Relaxed crystal structures

Sb5Se5S2 (C2/m), relaxed in r2SCAN+D4:
{"group": "C2/m", "cell": {"a": 13.317, "b": 4.192, "c": 12.142, "beta": 105.26}, "sites": [["Sb", "2a", 0, 0, 0], ["Sb", "4i", 0.1243, 0, 0.4396], ["Sb", "4i", 0.3402, 0, 0.1664], ["Se", "2d", 0, 0.5, 0.5], ["Se", "4i", 0.263, 0, 0.6408], ["Se", "4i", 0.3451, 0, 0.9481], ["S", "4i", 0.0393, 0, 0.7926]]}

TaSe3 (P21/m), relaxed in rev-vdW-DF2:
{"group": "P2_1/m", "cell": {"a": 9.882, "b": 3.493, "c": 10.533, "beta": 106.29}, "sites": [["Ta", "2e", 0.0486, 0.25, 0.3284], ["Ta", "2e", 0.3751, 0.25, 0.8069], ["Se", "2e", 0.1204, 0.25, 0.6008], ["Se", "2e", 0.4225, 0.25, 0.0843], ["Se", "2e", 0.5762, 0.25, 0.3633], ["Se", "2e", 0.7401, 0.25, 0.6142], ["Se", "2e", 0.7994, 0.25, 0.1314], ["Se", "2e", 0.9202, 0.25, 0.8474]]}

Nb3Se2 (P-3m1), relaxed in r2SCAN+D4:
{"group": "P-3m1", "cell": {"a": 3.272, "c": 11.111}, "sites": [["Nb", "1a", 0, 0, 0], ["Nb", "2d", "1/3", "2/3", 0.1968], ["Se", "2d", "1/3", "2/3", 0.6468]]}

BiSe (P-3m1), relaxed in r2SCAN+D4:
{"group": "P-3m1", "cell": {"a": 4.213, "c": 23.704}, "sites": [["Bi", "2c", 0, 0, 0.1232], ["Bi", "2d", "1/3", "2/3", 0.2831], ["Bi", "2d", "1/3", "2/3", 0.5371], ["Se", "2c", 0, 0, 0.3481], ["Se", "2d", "1/3", "2/3", 0.0596], ["Se", "2d", "1/3", "2/3", 0.7959]]}
